Relaxed structures from a DFT study of an N dangling bond (backed by two Si) near the interface of Si3N4 on Si(001)

They can include metastable forms and reference structures, such as a clean host or a free molecule. Learned potentials proposed many of the starting structures, and made any amorphous part.

A reaction's end (H19N72Si163, net moment 1 μB), relaxed in r2SCAN:
254
Lattice="11.5491 0 0 0 11.5491 0 0.5542 0.4135 28.1478" pbc="T T T"
N 6.898 3.54 0.042
Si 6.548 8.956 0.033
N 11.403 4.948 0.135
N 6.55 10.646 0.115
N 4.061 3.928 0.469
N 4.154 0.227 0.567
H 0.377 6.632 0.724
Si 9.722 0.47 0.798
Si 9.998 4.549 0.943
Si 9.694 8.495 0.947
H 0.513 7.314 1.035
Si 2.497 3.435 1.13
Si 5.662 3.804 1.217
Si 2.543 11.512 1.221
Si 2.862 7.69 1.334
Si 5.643 11.421 1.407
Si 5.24 7.835 1.562
Si 9.946 2.365 2.256
Si 2.164 5.639 2.356
Si 9.775 6.412 2.372
Si 5.907 5.805 2.521
Si 9.64 10.2 2.506
Si 5.996 1.917 2.58
Si 2.177 9.616 2.56
Si 2.263 1.793 2.706
Si 5.73 9.685 2.931
Si 8.029 2.144 3.749
Si 0.202 6.015 3.686
Si 0.199 2.126 3.795
Si 7.897 6.036 3.775
Si 0.115 9.859 3.764
Si 3.99 5.742 3.902
Si 7.829 9.85 3.966
Si 4.145 1.916 4.054
Si 3.846 9.72 4.215
Si 0.189 4.09 5.12
Si 7.935 4.069 5.131
Si 0.165 7.9 5.138
Si 0.171 0.202 5.201
Si 7.858 7.879 5.246
Si 7.893 0.262 5.251
Si 4.06 3.905 5.316
Si 3.958 7.683 5.316
Si 4.008 0.105 5.494
Si 9.835 4.044 6.526
Si 9.816 0.166 6.61
Si 2.072 4.015 6.57
Si 6.029 4.015 6.576
Si 2.026 7.827 6.608
Si 5.934 7.827 6.603
Si 9.813 7.846 6.556
Si 2.018 0.186 6.693
Si 6.009 0.171 6.697
Si 9.818 2.138 7.927
Si 9.814 5.938 7.942
Si 2.043 2.138 7.992
Si 5.982 2.132 7.993
Si 2.056 5.919 7.962
Si 5.968 5.921 7.965
Si 5.973 9.741 7.983
Si 2.069 9.751 7.975
Si 9.81 9.756 7.958
Si 4.011 2.144 9.301
Si 7.915 2.137 9.325
Si 4.009 5.948 9.29
Si 7.888 5.939 9.317
Si 11.714 5.924 9.341
Si 7.887 9.727 9.345
Si 4.019 9.759 9.309
Si 11.692 2.14 9.357
Si 11.72 9.733 9.356
Si 4.017 0.173 10.597
Si 7.894 0.171 10.609
Si 11.719 0.164 10.631
Si 3.998 4.062 10.684
Si 7.881 4.057 10.719
Si 11.717 4.053 10.746
Si 4.014 7.836 10.704
Si 7.873 7.809 10.745
Si 11.728 7.808 10.752
Si 5.95 0.213 11.924
Si 2.106 0.196 11.961
Si 5.914 4.079 12.045
Si 9.801 11.662 11.972
Si 2.112 4.074 12.101
Si 9.798 4.065 12.095
Si 2.12 7.824 12.127
Si 5.917 7.821 12.104
Si 9.797 7.777 12.112
Si 5.881 2.119 13.313
Si 9.807 2.052 13.268
Si 2.074 9.849 13.335
Si 5.976 9.863 13.281
Si 2.147 2.096 13.354
Si 9.796 9.751 13.36
Si 2.141 5.926 13.606
Si 5.881 5.907 13.563
Si 9.802 5.913 13.597
Si 7.853 2.016 14.528
Si 11.729 2.02 14.595
Si 4.047 10.017 14.578
Si 7.861 9.733 14.681
Si 11.708 9.775 14.718
Si 4.026 2.19 14.793
Si 7.81 5.843 14.923
Si 11.763 5.923 14.99
Si 4.027 5.923 15.12
Si 7.85 11.717 15.924
Si 4.122 8.218 15.98
Si 11.642 11.724 16.023
Si 4.014 0.278 16.129
Si 7.869 3.739 16.075
Si 11.72 3.789 16.096
Si 7.77 7.863 16.151
Si 11.841 7.976 16.25
Si 3.998 3.805 16.574
H 9.614 9.789 17.123
Si 9.683 0.681 17.284
Si 9.799 3.154 17.281
Si 9.741 8.302 17.308
Si 2.36 8.681 17.402
Si 6.031 11.702 17.39
Si 1.992 11.789 17.403
Si 5.908 8.53 17.473
Si 6.175 3.22 17.643
Si 1.811 3.313 17.733
N 6.075 10.134 18.184
N 2.111 10.249 18.261
N 1.628 1.645 18.481
N 6.285 1.553 18.452
N 2.772 7.439 18.556
H 6.384 6.671 18.816
N 5.658 7.381 18.752
N 9.811 4.001 18.867
N 6.654 4.341 18.94
N 1.343 4.531 18.938
H 11.585 7.186 18.905
H 6.806 10.099 18.907
N 4.023 5.105 19.436
Si 4.181 6.838 19.417
N 11.132 9.898 19.44
Si 9.928 11.163 19.402
Si 1.355 7.337 19.548
Si 9.822 8.721 19.611
Si 8.232 4.073 19.666
Si 11.337 4.254 19.756
Si 1.245 10.153 19.795
Si 0.785 1.374 20.051
N 8.747 10.085 20.116
N 10.671 0.877 20.228
Si 6.424 1.691 20.213
Si 5.376 4.309 20.188
Si 2.476 4.896 20.266
H 10.05 1.658 20.412
N 7.833 2.625 20.608
N 1.632 8.737 20.557
N 5.112 2.71 20.692
N 0.511 2.933 20.657
N 1.748 6.335 20.822
N 1.595 11.542 20.804
H 4.013 10.26 20.859
N 9.299 7.768 20.979
H 6.131 8.665 21.037
N 8.397 5.056 21.078
N 4.158 7.177 21.191
N 10.956 5.075 21.263
N 5.998 0.566 21.498
Si 2.58 7.728 21.538
H 6.521 5.8 21.609
Si 8.352 9.224 21.595
N 5.785 5.108 21.667
Si 9.599 6.159 21.675
N 6.627 9.223 21.731
N 3.096 4.378 21.814
N 3.996 10.399 21.872
Si 11.256 3.498 22.045
Si 8.305 3.597 21.989
Si 4.891 1.802 22.149
Si 4.288 5.706 22.221
Si 2.663 11.479 22.221
Si 5.706 10.576 22.285
N 3.177 1.582 22.357
N 9.79 2.786 22.376
H 11.606 8.771 22.496
Si 2.509 3.113 22.84
H 11.018 11.602 22.776
N 11.312 7.974 23.05
N 2.411 8.076 23.124
N 0.824 3.053 23.22
N 8.971 9.551 23.222
N 9.285 6.43 23.405
N 7.996 3.819 23.7
N 8.227 0.952 23.847
N 5.452 2.041 23.804
Si 9.819 8.093 23.823
N 2.106 10.844 23.791
N 10.897 11.544 23.787
Si 9.11 2.424 23.899
N 4.216 5.948 23.925
Si 1.104 7.432 23.946
N 6.055 10.827 23.996
N 1.352 5.79 24.115
H 4.432 7.922 24.245
Si 9.238 11.092 24.167
Si 2.668 9.254 24.317
Si 6.594 0.886 24.433
N 3.091 3.532 24.375
Si 8.39 5.341 24.467
H 0.596 5.286 24.574
N 4.302 8.827 24.688
Si 0.81 11.559 24.745
Si 11.984 2.754 24.846
Si 2.822 5.202 24.767
N 7.039 6.31 24.879
Si 5.495 5.64 25.021
N 10.274 2.524 25.074
Si 4.477 2.798 25.061
N 1.402 8.452 25.33
Si 5.56 9.771 25.279
N 1.309 1.496 25.514
N 10.093 8.409 25.545
N 5.251 4.135 25.793
N 8.816 10.848 25.847
N 11.949 4.077 25.925
N 9.121 4.915 25.996
N 11.889 10.743 26.114
N 6.586 1.012 26.179
Si 11.652 9.067 26.248
N 3.94 1.715 26.29
Si 10.303 3.744 26.251
N 6.982 8.845 26.275
Si 8.816 9.235 26.345
Si 6.769 7.079 26.44
N 2.817 5.326 26.501
N 4.761 10.574 26.524
N 5.198 6.516 26.574
Si 2.325 1.717 26.921
Si 5.047 0.631 26.992
H 4.039 10.038 26.986
Si 8.004 11.941 27.024
Si 4.443 5.058 27.073
Si 1.403 4.58 27.209
H 10.134 3.254 27.621
Si 8.601 5.103 27.668
N 7.794 6.593 27.688
Si 11.982 11.114 27.792
N 9.026 1.32 27.922
N 2.11 3.161 27.921
H 3.082 8.291 28.042
N 11.536 9.341 27.997
N 2.038 11.881 27.978
H 7.783 2.983 28.122
H 8.383 7.326 28.073
N 8.826 9.014 28.056

A reaction's end (H19N72Si163, net moment 1 μB), relaxed in r2SCAN:
254
Lattice="11.5491 0 0 0 11.5491 0 0.5542 0.4135 28.1478" pbc="T T T"
N 6.841 3.544 0.028
Si 6.605 8.97 0.032
N 11.4 5.017 0.101
N 6.578 10.656 0.113
H 0.151 5.952 0.347
N 4.011 3.933 0.478
N 4.171 0.226 0.563
Si 9.728 0.455 0.794
Si 9.917 4.544 0.978
Si 9.737 8.465 0.963
Si 2.477 3.364 1.141
Si 2.953 8.066 1.079
Si 5.621 3.804 1.218
Si 2.565 11.512 1.234
H 2.365 6.633 1.277
Si 5.661 11.427 1.403
Si 5.264 7.874 1.527
Si 9.966 2.36 2.223
Si 9.73 6.38 2.368
Si 5.838 5.813 2.495
Si 9.633 10.199 2.477
Si 5.993 1.923 2.579
Si 1.991 5.285 2.567
Si 2.169 9.662 2.591
Si 2.275 1.753 2.719
Si 5.731 9.699 2.93
Si 8.035 2.156 3.73
Si 0.093 6.01 3.746
Si 0.202 2.131 3.789
Si 7.833 6.044 3.767
Si 0.09 9.862 3.766
Si 3.924 5.759 3.879
Si 7.834 9.844 3.959
Si 4.15 1.925 4.061
Si 3.852 9.734 4.219
Si 0.147 4.074 5.136
Si 7.911 4.071 5.121
Si 0.152 7.908 5.144
Si 0.157 0.206 5.195
Si 7.889 0.264 5.233
Si 7.84 7.877 5.242
Si 4.037 3.925 5.306
Si 3.93 7.693 5.308
Si 4.003 0.117 5.499
Si 9.797 4.03 6.543
Si 9.802 0.164 6.608
Si 2.047 4.023 6.562
Si 6.008 4.016 6.57
Si 2.009 7.837 6.612
Si 5.913 7.823 6.595
Si 9.795 7.843 6.558
Si 2.005 0.192 6.689
Si 6.008 0.173 6.692
Si 9.787 2.128 7.936
Si 9.798 5.933 7.944
Si 2.026 2.145 7.986
Si 5.966 2.133 7.989
Si 2.043 5.922 7.96
Si 5.957 5.92 7.962
Si 5.959 9.74 7.976
Si 2.054 9.757 7.975
Si 9.792 9.752 7.956
Si 3.994 2.144 9.298
Si 7.891 2.13 9.334
Si 3.997 5.948 9.287
Si 7.874 5.938 9.318
Si 11.701 5.923 9.34
Si 7.87 9.725 9.345
Si 4.006 9.764 9.307
Si 11.674 2.141 9.352
Si 11.704 9.735 9.354
Si 4.005 0.175 10.597
Si 7.875 0.166 10.614
Si 11.704 0.166 10.628
Si 3.988 4.062 10.682
Si 7.869 4.056 10.72
Si 11.706 4.053 10.745
Si 4.004 7.837 10.701
Si 7.861 7.808 10.746
Si 11.716 7.808 10.749
Si 5.935 0.211 11.929
Si 2.092 0.195 11.959
Si 5.904 4.077 12.046
Si 9.788 11.661 11.97
Si 2.102 4.073 12.1
Si 9.788 4.064 12.094
Si 2.109 7.824 12.124
Si 5.906 7.821 12.105
Si 9.787 7.776 12.112
Si 5.873 2.119 13.315
Si 9.799 2.051 13.268
Si 2.065 9.848 13.334
Si 5.965 9.861 13.284
Si 2.138 2.095 13.354
Si 9.789 9.75 13.359
Si 2.133 5.925 13.604
Si 5.873 5.905 13.563
Si 9.795 5.911 13.597
Si 7.846 2.014 14.53
Si 11.721 2.017 14.595
Si 4.037 10.015 14.578
Si 7.855 9.733 14.68
Si 11.701 9.773 14.719
Si 4.018 2.187 14.792
Si 7.804 5.842 14.922
Si 11.756 5.92 14.99
Si 4.019 5.921 15.118
Si 7.846 11.715 15.926
Si 4.116 8.216 15.979
Si 11.638 11.721 16.024
Si 4.009 0.276 16.129
Si 7.867 3.738 16.076
Si 11.718 3.786 16.097
Si 7.767 7.862 16.151
Si 11.837 7.974 16.251
Si 3.995 3.803 16.573
H 9.61 9.786 17.133
Si 9.68 0.677 17.287
Si 9.798 3.151 17.282
Si 9.738 8.297 17.31
Si 2.357 8.678 17.402
Si 6.027 11.699 17.39
Si 1.989 11.786 17.403
Si 5.906 8.529 17.469
Si 6.174 3.219 17.642
Si 1.812 3.309 17.733
N 6.071 10.132 18.186
N 2.11 10.246 18.264
N 1.629 1.64 18.483
N 6.283 1.551 18.453
N 2.772 7.436 18.558
N 5.66 7.377 18.747
H 6.383 6.664 18.802
N 9.813 3.999 18.87
N 6.657 4.338 18.942
N 1.346 4.529 18.94
H 11.585 7.181 18.913
H 6.805 10.096 18.904
N 4.026 5.102 19.438
Si 4.184 6.835 19.413
N 11.133 9.891 19.445
Si 9.929 11.156 19.404
Si 1.357 7.333 19.55
Si 9.825 8.713 19.614
Si 8.235 4.07 19.667
Si 11.339 4.25 19.756
Si 1.246 10.149 19.797
Si 0.787 1.368 20.052
N 8.749 10.077 20.122
N 10.673 0.87 20.231
Si 6.425 1.689 20.211
Si 5.379 4.305 20.188
Si 2.48 4.894 20.267
H 10.053 1.653 20.41
N 7.834 2.622 20.609
N 1.636 8.734 20.56
N 5.114 2.708 20.695
N 0.513 2.928 20.656
N 1.755 6.333 20.826
N 1.596 11.536 20.812
H 4.012 10.255 20.869
N 9.304 7.76 20.986
H 6.136 8.664 21.035
N 8.401 5.051 21.082
N 4.168 7.174 21.189
N 10.961 5.071 21.266
N 6.002 0.565 21.498
Si 2.591 7.727 21.534
H 6.527 5.796 21.606
Si 8.356 9.215 21.598
N 5.792 5.103 21.668
Si 9.604 6.15 21.68
N 6.63 9.218 21.734
N 3.102 4.376 21.816
N 4 10.398 21.881
Si 11.259 3.491 22.042
Si 8.307 3.591 21.989
Si 4.894 1.799 22.15
Si 4.296 5.705 22.218
Si 2.664 11.474 22.23
Si 5.714 10.576 22.284
N 3.18 1.577 22.362
N 9.794 2.782 22.376
H 11.609 8.757 22.473
Si 2.514 3.108 22.837
H 11.043 11.566 22.792
N 11.323 7.97 23.046
N 2.429 8.078 23.12
N 0.83 3.043 23.216
N 8.978 9.538 23.226
N 9.296 6.417 23.417
N 8 3.809 23.703
N 8.236 0.947 23.841
N 5.451 2.041 23.809
Si 9.833 8.084 23.824
N 2.111 10.836 23.807
N 10.905 11.522 23.802
Si 9.117 2.417 23.897
N 4.227 5.946 23.925
Si 1.119 7.432 23.934
N 6.075 10.829 23.989
N 1.365 5.788 24.093
H 4.458 7.926 24.238
Si 9.24 11.084 24.164
Si 2.688 9.248 24.32
Si 6.603 0.891 24.432
N 3.088 3.529 24.377
H 0.6 5.277 24.523
Si 8.395 5.326 24.478
N 4.324 8.825 24.692
Si 11.992 2.743 24.839
Si 2.83 5.202 24.751
Si 0.808 11.534 24.77
N 7.047 6.301 24.893
Si 5.499 5.642 25.031
N 10.285 2.51 25.069
Si 4.476 2.8 25.066
N 1.425 8.431 25.329
Si 5.584 9.778 25.273
N 1.301 1.48 25.526
N 10.117 8.395 25.547
N 5.239 4.141 25.802
N 8.822 10.842 25.84
N 11.951 4.084 25.902
N 9.114 4.879 26.013
N 11.896 10.71 26.146
N 6.601 1.032 26.177
Si 10.311 3.72 26.25
N 3.936 1.735 26.309
N 7.004 8.843 26.276
Si 11.684 9.031 26.263
Si 8.841 9.23 26.337
N 2.813 5.338 26.494
Si 6.779 7.081 26.45
N 4.782 10.604 26.494
N 5.202 6.519 26.588
Si 2.316 1.702 26.929
Si 8.024 0.402 27.016
Si 5.061 0.649 26.989
H 4.082 10.059 26.981
Si 4.437 5.064 27.082
Si 1.417 4.569 27.165
H 10.274 3.256 27.634
Si 8.581 5.082 27.681
N 7.806 6.593 27.694
H 3.174 8.865 27.83
Si 12.017 11.069 27.825
N 9.062 1.333 27.886
N 2.051 3.159 27.926
N 8.877 9.015 28.046
N 11.636 9.236 28.033
N 2.056 11.872 27.99
H 7.725 2.988 28.111
H 8.416 7.318 28.059

A reaction's end (H17N72Si163, net moment 1 μB), relaxed in r2SCAN:
252
Lattice="11.5491 0 0 0 11.5491 0 0.5542 0.4135 28.1478" pbc="T T T"
Si 6.569 8.954 0.035
N 6.918 3.548 0.059
N 6.567 10.643 0.124
N 11.442 5.014 0.15
N 4.064 3.927 0.468
N 4.164 0.227 0.57
Si 9.733 0.447 0.808
Si 10.038 4.564 0.937
Si 9.731 8.463 0.954
Si 2.496 3.441 1.124
Si 5.665 3.808 1.22
Si 2.554 11.522 1.229
Si 2.798 7.726 1.292
Si 5.651 11.418 1.41
Si 5.2 7.838 1.528
Si 9.958 2.365 2.238
Si 2.081 5.661 2.272
Si 9.753 6.407 2.365
Si 5.87 5.818 2.508
Si 9.634 10.182 2.497
Si 5.998 1.918 2.579
Si 2.163 9.632 2.565
Si 2.265 1.805 2.706
Si 5.71 9.674 2.922
Si 8.035 2.148 3.736
Si 0.173 6.03 3.669
Si 0.197 2.13 3.79
Si 7.865 6.044 3.764
Si 0.103 9.872 3.765
Si 3.928 5.768 3.856
Si 7.815 9.842 3.953
Si 4.144 1.926 4.052
Si 3.834 9.728 4.214
Si 0.174 4.099 5.106
Si 7.919 4.074 5.115
Si 0.153 7.908 5.13
Si 0.164 0.211 5.2
Si 7.885 0.261 5.234
Si 7.843 7.88 5.242
Si 4.034 3.932 5.285
Si 3.937 7.687 5.305
Si 4 0.114 5.489
Si 9.82 4.054 6.513
Si 9.801 7.85 6.549
Si 9.804 0.169 6.602
Si 2.056 4.024 6.559
Si 6.006 4.029 6.552
Si 2.012 7.832 6.604
Si 5.917 7.828 6.594
Si 2.01 0.192 6.69
Si 6.003 0.175 6.687
Si 9.804 2.145 7.914
Si 9.803 5.942 7.936
Si 2.03 2.147 7.983
Si 5.965 2.143 7.974
Si 2.044 5.923 7.957
Si 5.955 5.924 7.957
Si 5.961 9.745 7.973
Si 2.058 9.755 7.971
Si 9.799 9.76 7.952
Si 3.999 2.149 9.293
Si 7.899 2.146 9.311
Si 11.678 2.145 9.347
Si 7.877 5.943 9.31
Si 11.703 5.927 9.337
Si 3.998 5.95 9.285
Si 7.875 9.73 9.338
Si 4.009 9.763 9.304
Si 11.709 9.736 9.351
Si 4.007 0.178 10.59
Si 7.882 0.178 10.598
Si 11.708 0.17 10.623
Si 3.989 4.065 10.68
Si 7.871 4.061 10.713
Si 11.707 4.055 10.741
Si 4.005 7.839 10.7
Si 7.863 7.813 10.74
Si 11.719 7.811 10.747
Si 5.941 0.217 11.918
Si 2.096 0.2 11.955
Si 5.906 4.081 12.042
Si 9.79 11.667 11.963
Si 2.103 4.076 12.097
Si 9.789 4.067 12.09
Si 2.111 7.826 12.123
Si 5.909 7.824 12.101
Si 9.789 7.779 12.108
Si 5.875 2.122 13.31
Si 9.799 2.054 13.265
Si 2.067 9.852 13.33
Si 5.969 9.867 13.276
Si 2.139 2.098 13.352
Si 9.789 9.755 13.353
Si 2.134 5.927 13.603
Si 5.875 5.909 13.56
Si 9.795 5.914 13.594
Si 7.847 2.017 14.528
Si 11.722 2.02 14.593
Si 4.04 10.019 14.574
Si 7.856 9.736 14.676
Si 11.701 9.777 14.714
Si 4.02 2.191 14.79
Si 7.805 5.843 14.921
Si 11.756 5.923 14.989
Si 4.021 5.924 15.117
Si 7.848 11.717 15.924
Si 4.118 8.219 15.976
Si 11.638 11.723 16.023
Si 4.011 0.279 16.128
Si 7.868 3.739 16.076
Si 11.719 3.789 16.097
Si 7.768 7.865 16.148
Si 11.837 7.978 16.247
Si 3.996 3.804 16.573
H 9.605 9.79 17.125
Si 9.681 0.678 17.288
Si 9.799 3.153 17.283
Si 9.738 8.302 17.309
Si 2.358 8.679 17.401
Si 6.028 11.701 17.39
Si 1.989 11.787 17.403
Si 5.906 8.53 17.469
Si 6.176 3.219 17.645
Si 1.811 3.309 17.734
N 6.071 10.133 18.183
N 2.111 10.247 18.262
N 1.628 1.641 18.483
N 6.285 1.551 18.454
N 2.772 7.435 18.553
N 5.658 7.376 18.744
H 6.385 6.667 18.806
N 9.815 3.997 18.871
N 6.658 4.337 18.943
N 1.345 4.526 18.941
H 11.588 7.184 18.907
H 6.8 10.097 18.908
N 4.026 5.1 19.437
Si 4.183 6.833 19.414
N 11.135 9.895 19.442
Si 9.931 11.161 19.408
Si 1.358 7.334 19.549
Si 9.825 8.719 19.614
Si 8.236 4.069 19.669
Si 11.34 4.248 19.761
Si 1.248 10.15 19.798
Si 0.79 1.37 20.057
N 8.751 10.082 20.123
N 10.676 0.874 20.233
Si 6.427 1.687 20.216
Si 5.379 4.304 20.19
Si 2.48 4.892 20.269
H 10.057 1.654 20.426
N 7.836 2.621 20.612
N 1.637 8.734 20.557
N 5.115 2.706 20.697
N 0.518 2.929 20.665
N 1.754 6.332 20.822
N 1.6 11.537 20.811
H 4.015 10.257 20.871
N 9.306 7.764 20.983
H 6.136 8.657 21.049
N 8.403 5.051 21.082
N 4.165 7.173 21.188
N 10.962 5.071 21.268
N 6.003 0.562 21.501
Si 2.587 7.725 21.536
H 6.526 5.797 21.607
Si 8.359 9.218 21.602
N 5.79 5.104 21.668
Si 9.606 6.154 21.679
N 6.633 9.219 21.74
N 3.101 4.375 21.817
N 4 10.397 21.883
Si 8.311 3.592 21.992
Si 11.262 3.494 22.052
Si 4.896 1.798 22.154
Si 4.294 5.703 22.222
Si 2.666 11.475 22.233
Si 5.713 10.574 22.291
N 3.181 1.578 22.364
N 9.796 2.78 22.38
H 11.617 8.769 22.5
Si 2.514 3.109 22.844
H 11.038 11.587 22.799
N 11.325 7.971 23.053
N 2.424 8.073 23.122
N 0.83 3.05 23.23
N 8.981 9.544 23.229
N 9.297 6.425 23.41
N 8.003 3.816 23.704
N 5.458 2.037 23.809
Si 9.834 8.088 23.83
N 2.111 10.838 23.806
N 10.906 11.532 23.809
N 8.237 0.948 23.854
Si 9.118 2.421 23.904
N 4.226 5.944 23.925
Si 1.118 7.425 23.945
N 6.066 10.826 24.001
N 1.362 5.783 24.111
H 4.449 7.92 24.244
Si 9.245 11.086 24.174
Si 2.681 9.247 24.32
Si 6.603 0.885 24.439
N 3.097 3.527 24.38
Si 8.398 5.338 24.469
H 0.605 5.282 24.572
N 4.317 8.824 24.69
Si 2.832 5.199 24.767
Si 0.813 11.543 24.773
Si 11.992 2.755 24.858
N 7.049 6.309 24.88
Si 5.505 5.638 25.023
N 10.282 2.525 25.079
Si 4.484 2.796 25.066
N 1.423 8.435 25.332
Si 5.574 9.769 25.284
N 1.304 1.487 25.532
N 10.112 8.398 25.555
N 5.262 4.134 25.795
N 11.953 4.083 25.938
N 8.826 10.841 25.852
N 9.125 4.913 25.999
N 11.901 10.713 26.143
N 6.596 1.01 26.186
N 3.944 1.716 26.296
Si 10.308 3.743 26.257
N 6.999 8.842 26.278
Si 11.683 9.031 26.271
Si 6.782 7.078 26.442
Si 8.836 9.228 26.35
N 2.829 5.327 26.498
N 4.773 10.572 26.527
N 5.21 6.515 26.577
Si 2.327 1.72 26.93
Si 5.053 0.631 26.995
H 4.051 10.035 26.989
Si 8.018 11.938 27.028
Si 4.451 5.058 27.072
Si 1.409 4.604 27.218
H 10.137 3.258 27.63
Si 8.617 5.108 27.671
N 7.807 6.596 27.691
Si 12.012 11.078 27.82
N 9.052 1.312 27.917
N 2.105 3.169 27.923
H 2.989 8.353 28.012
N 11.614 9.265 28.033
N 2.051 11.882 27.987
H 7.798 2.99 28.136
H 8.399 7.33 28.071
N 8.854 9.011 28.062
